Relaxed surfaces of Sc13N15 (P4/nmm)

Miller indices refer to the conventional cell with roughly a = 3.2 Å, c = 66.0 Å. A slab's termination, or an adsorbate's site, needn't be the most stable one. Unless it was free, the lattice is the bulk crystal's, which may come from another functional.

A (001) slab (30 N and 26 Sc atoms), relaxed in r2SCAN:
56
Lattice="3.1754 0 0 0 3.1754 0 0 0 78.2309" pbc="T T F"
N 0.794 0.794 7.45
N 0.794 0.794 8.547
Sc 0.794 0.794 11.021
N 2.382 2.382 11.024
N 0.794 0.794 13.222
Sc 2.382 2.382 13.227
Sc 0.794 0.794 15.481
N 2.382 2.382 15.482
N 0.794 0.794 17.73
Sc 2.382 2.382 17.731
Sc 0.794 0.794 19.982
N 2.382 2.382 19.982
N 0.794 0.794 22.233
Sc 2.382 2.382 22.233
Sc 0.794 0.794 24.484
N 2.382 2.382 24.484
N 0.794 0.794 26.735
Sc 2.382 2.382 26.735
Sc 0.794 0.794 28.986
N 2.382 2.382 28.986
N 0.794 0.794 31.237
Sc 2.382 2.382 31.237
Sc 0.794 0.794 33.488
N 2.382 2.382 33.488
N 0.794 0.794 35.739
Sc 2.382 2.382 35.739
Sc 0.794 0.794 37.99
N 2.382 2.382 37.99
N 0.794 0.794 40.241
Sc 2.382 2.382 40.241
Sc 0.794 0.794 42.492
N 2.382 2.382 42.492
N 0.794 0.794 44.743
Sc 2.382 2.382 44.743
Sc 0.794 0.794 46.994
N 2.382 2.382 46.994
N 0.794 0.794 49.245
Sc 2.382 2.382 49.245
Sc 0.794 0.794 51.496
N 2.382 2.382 51.496
N 0.794 0.794 53.747
Sc 2.382 2.382 53.747
Sc 0.794 0.794 55.998
N 2.382 2.382 55.998
N 0.794 0.794 58.249
Sc 2.382 2.382 58.249
Sc 0.794 0.794 60.499
N 2.382 2.382 60.501
N 0.794 0.794 62.749
Sc 2.382 2.382 62.75
Sc 0.794 0.794 65.004
N 2.382 2.382 65.009
N 0.794 0.794 67.207
Sc 2.382 2.382 67.21
N 2.382 2.382 69.684
N 2.382 2.382 70.781

A (111) slab (150 N and 130 Sc atoms), relaxed in r2SCAN with the first 104 atoms held:
280
Lattice="4.4906 0 0 2.2453 66.1005 0 0 0 26.0273" pbc="T T F"
Sc 2.245 5.357 10.961
N 4.491 5.357 10.961
N 2.245 7.607 11.037
Sc 4.491 7.607 11.037
Sc 2.245 9.857 11.114
N 4.491 9.857 11.114
N 2.245 12.107 11.19
Sc 4.491 12.107 11.19
Sc 2.245 14.356 11.267
N 4.491 14.356 11.267
N 2.245 16.606 11.343
Sc 4.491 16.606 11.343
Sc 2.245 18.856 11.42
N 4.491 18.856 11.42
N 2.245 21.105 11.496
Sc 4.491 21.105 11.496
Sc 2.245 23.355 11.572
N 4.491 23.353 11.572
N 2.245 25.611 11.649
Sc 4.491 25.607 11.649
Sc 2.245 27.812 11.724
N 4.491 27.808 11.724
N 2.245 30.284 11.808
N 2.245 31.38 11.845
N 4.491 34.11 11.938
N 4.491 35.206 11.975
N 2.245 37.682 12.059
Sc 4.491 37.679 12.059
Sc 2.245 39.884 12.134
N 4.491 39.88 12.134
N 2.245 42.138 12.211
Sc 4.491 42.136 12.211
Sc 2.245 44.385 12.287
N 4.491 44.385 12.287
N 2.245 46.635 12.364
Sc 4.491 46.635 12.364
Sc 2.245 48.884 12.44
N 4.491 48.884 12.44
N 2.245 51.134 12.517
Sc 4.491 51.134 12.517
Sc 2.245 53.384 12.593
N 4.491 53.384 12.593
N 2.245 55.634 12.67
Sc 4.491 55.634 12.67
Sc 2.245 57.883 12.746
N 4.491 57.883 12.746
N 2.245 60.133 12.823
Sc 4.491 60.133 12.823
Sc 2.245 62.383 12.899
N 4.491 62.383 12.899
N 2.245 64.632 12.975
Sc 4.491 64.632 12.975
N 2.245 0.782 13.052
Sc 4.491 0.782 13.052
Sc 2.245 3.031 13.128
N 4.491 3.031 13.128
N 2.245 5.281 13.205
Sc 4.491 5.281 13.205
Sc 2.245 7.531 13.281
N 4.491 7.531 13.281
N 2.245 9.781 13.358
Sc 4.491 9.781 13.358
Sc 2.245 12.03 13.434
N 4.491 12.03 13.434
N 2.245 14.28 13.511
Sc 4.491 14.28 13.511
Sc 2.245 16.53 13.587
N 4.491 16.53 13.587
N 2.245 18.779 13.664
Sc 4.491 18.779 13.664
Sc 2.245 21.029 13.74
N 4.491 21.029 13.74
N 2.245 23.277 13.816
Sc 4.491 23.279 13.817
Sc 2.245 25.53 13.893
N 4.491 25.534 13.893
N 2.245 27.732 13.968
Sc 4.491 27.736 13.968
N 4.491 30.208 14.052
N 4.491 31.304 14.089
N 2.245 34.034 14.182
N 2.245 35.13 14.219
Sc 2.245 37.602 14.303
N 4.491 37.606 14.303
N 2.245 39.803 14.378
Sc 4.491 39.807 14.378
Sc 2.245 42.059 14.455
N 4.491 42.061 14.455
N 2.245 44.309 14.531
Sc 4.491 44.309 14.531
Sc 2.245 46.559 14.608
N 4.491 46.559 14.608
N 2.245 48.808 14.684
Sc 4.491 48.808 14.684
Sc 2.245 51.058 14.761
N 4.491 51.058 14.761
N 2.245 53.308 14.837
Sc 4.491 53.308 14.837
Sc 2.245 55.557 14.914
N 4.491 55.557 14.914
N 2.245 57.807 14.99
Sc 4.491 57.807 14.99
Sc 2.245 60.057 15.067
N 4.491 60.057 15.067
N 4.491 35.39 5.291
N 4.491 36.212 6.016
N 4.491 30.514 7.348
N 2.245 37.988 7.694
Sc 4.491 38.002 7.698
Sc 2.245 40.115 7.719
N 4.491 40.106 7.707
N 2.245 42.349 7.778
Sc 4.491 42.345 7.785
N 4.491 44.569 7.849
Sc 2.245 44.569 7.858
N 2.245 46.81 7.923
Sc 4.491 46.808 7.93
N 4.491 29.654 8.025
Sc 2.245 49.049 8.005
N 4.491 49.051 7.998
N 2.245 51.296 8.074
Sc 4.491 51.294 8.081
Sc 2.245 53.54 8.157
N 4.491 53.542 8.15
N 2.245 55.79 8.227
Sc 4.491 55.788 8.234
Sc 2.245 58.036 8.31
N 4.491 58.039 8.303
N 2.245 60.288 8.38
Sc 4.491 60.285 8.387
Sc 2.245 62.534 8.464
N 4.491 62.537 8.457
N 2.245 64.787 8.534
Sc 4.491 64.784 8.541
N 2.245 0.936 8.611
Sc 4.491 0.933 8.618
Sc 2.245 3.183 8.697
N 4.491 3.187 8.689
N 2.245 5.436 8.769
Sc 4.491 5.432 8.777
N 4.491 7.684 8.847
Sc 2.245 7.681 8.855
N 2.245 9.933 8.923
Sc 4.491 9.93 8.931
Sc 2.245 12.18 9.008
N 4.491 12.182 9
N 2.245 14.43 9.076
Sc 4.491 14.428 9.084
Sc 2.245 16.677 9.161
N 4.491 16.679 9.152
N 2.245 18.924 9.229
Sc 4.491 18.923 9.237
N 2.245 34.239 9.19
Sc 2.245 21.169 9.314
N 4.491 21.171 9.305
N 2.245 23.397 9.381
Sc 4.491 23.4 9.39
Sc 2.245 25.646 9.462
N 4.491 25.654 9.454
N 2.245 35.303 9.458
N 2.245 27.768 9.59
Sc 4.491 27.765 9.594
Sc 2.245 37.783 9.811
N 4.491 37.804 9.808
N 2.245 40.013 9.906
Sc 4.491 40.016 9.925
Sc 2.245 42.242 9.973
N 4.491 42.246 9.963
N 2.245 44.488 10.038
Sc 4.491 44.486 10.045
Sc 2.245 46.726 10.117
N 4.491 46.727 10.11
N 2.245 48.972 10.185
Sc 4.491 48.971 10.191
Sc 2.245 51.217 10.266
N 4.491 51.218 10.26
N 2.245 53.465 10.336
Sc 4.491 53.465 10.342
Sc 2.245 55.713 10.418
N 4.491 55.713 10.412
N 2.245 57.962 10.488
Sc 4.491 57.961 10.495
Sc 2.245 60.21 10.571
N 4.491 60.211 10.565
N 2.245 62.461 10.642
Sc 4.491 62.46 10.648
Sc 2.245 64.709 10.725
N 4.491 64.71 10.719
Sc 2.245 0.858 10.802
N 4.491 0.859 10.796
N 2.245 3.108 10.874
Sc 4.491 3.107 10.88
Sc 4.491 62.307 15.147
N 2.245 62.306 15.154
Sc 2.245 64.556 15.226
N 4.491 64.555 15.231
Sc 2.245 0.705 15.303
N 4.491 0.704 15.308
N 2.245 2.953 15.385
Sc 4.491 2.955 15.38
Sc 2.245 5.204 15.456
N 4.491 5.203 15.463
N 2.245 7.452 15.539
Sc 4.491 7.453 15.533
Sc 2.245 9.701 15.609
N 4.491 9.701 15.615
N 2.245 11.949 15.691
Sc 4.491 11.95 15.685
Sc 2.245 14.197 15.761
N 4.491 14.196 15.767
N 2.245 16.442 15.842
Sc 4.491 16.443 15.836
Sc 2.245 18.688 15.911
N 4.491 18.687 15.918
N 2.245 20.926 15.99
Sc 4.491 20.928 15.982
Sc 2.245 23.172 16.054
N 4.491 23.168 16.064
N 2.245 25.401 16.121
Sc 4.491 25.398 16.103
Sc 2.245 27.631 16.217
N 4.491 27.61 16.219
N 2.245 37.646 16.437
Sc 4.491 37.649 16.433
N 2.245 30.111 16.569
Sc 2.245 39.768 16.565
N 4.491 39.76 16.573
N 2.245 42.017 16.647
Sc 4.491 42.015 16.637
Sc 2.245 44.246 16.713
N 4.491 44.243 16.722
N 2.245 31.175 16.837
N 2.245 46.49 16.799
Sc 4.491 46.491 16.79
Sc 2.245 48.737 16.867
N 4.491 48.736 16.875
Sc 4.491 50.986 16.943
N 2.245 50.984 16.951
Sc 2.245 53.235 17.02
N 4.491 53.232 17.028
N 2.245 55.481 17.104
Sc 4.491 55.484 17.096
Sc 2.245 57.733 17.173
N 4.491 57.73 17.18
N 2.245 59.978 17.258
Sc 4.491 59.982 17.25
Sc 2.245 62.231 17.331
N 4.491 62.227 17.338
N 2.245 64.478 17.417
Sc 4.491 64.481 17.41
N 2.245 0.627 17.494
Sc 4.491 0.63 17.487
Sc 2.245 2.88 17.564
N 4.491 2.877 17.571
N 2.245 5.126 17.648
Sc 4.491 5.129 17.641
Sc 2.245 7.378 17.717
N 4.491 7.375 17.724
N 2.245 9.624 17.801
Sc 4.491 9.626 17.794
Sc 2.245 11.874 17.87
N 4.491 11.872 17.877
Sc 4.491 14.12 17.946
N 2.245 14.118 17.953
Sc 2.245 16.365 18.022
N 4.491 16.364 18.029
N 4.491 35.761 18.002
N 2.245 18.604 18.105
Sc 4.491 18.606 18.097
Sc 2.245 20.845 18.17
N 4.491 20.845 18.178
N 2.245 23.066 18.25
Sc 4.491 23.069 18.242
Sc 2.245 25.299 18.309
N 4.491 25.308 18.321
N 2.245 27.426 18.333
Sc 4.491 27.412 18.329
N 4.491 34.9 18.68
N 4.491 29.202 20.011
N 4.491 30.024 20.736
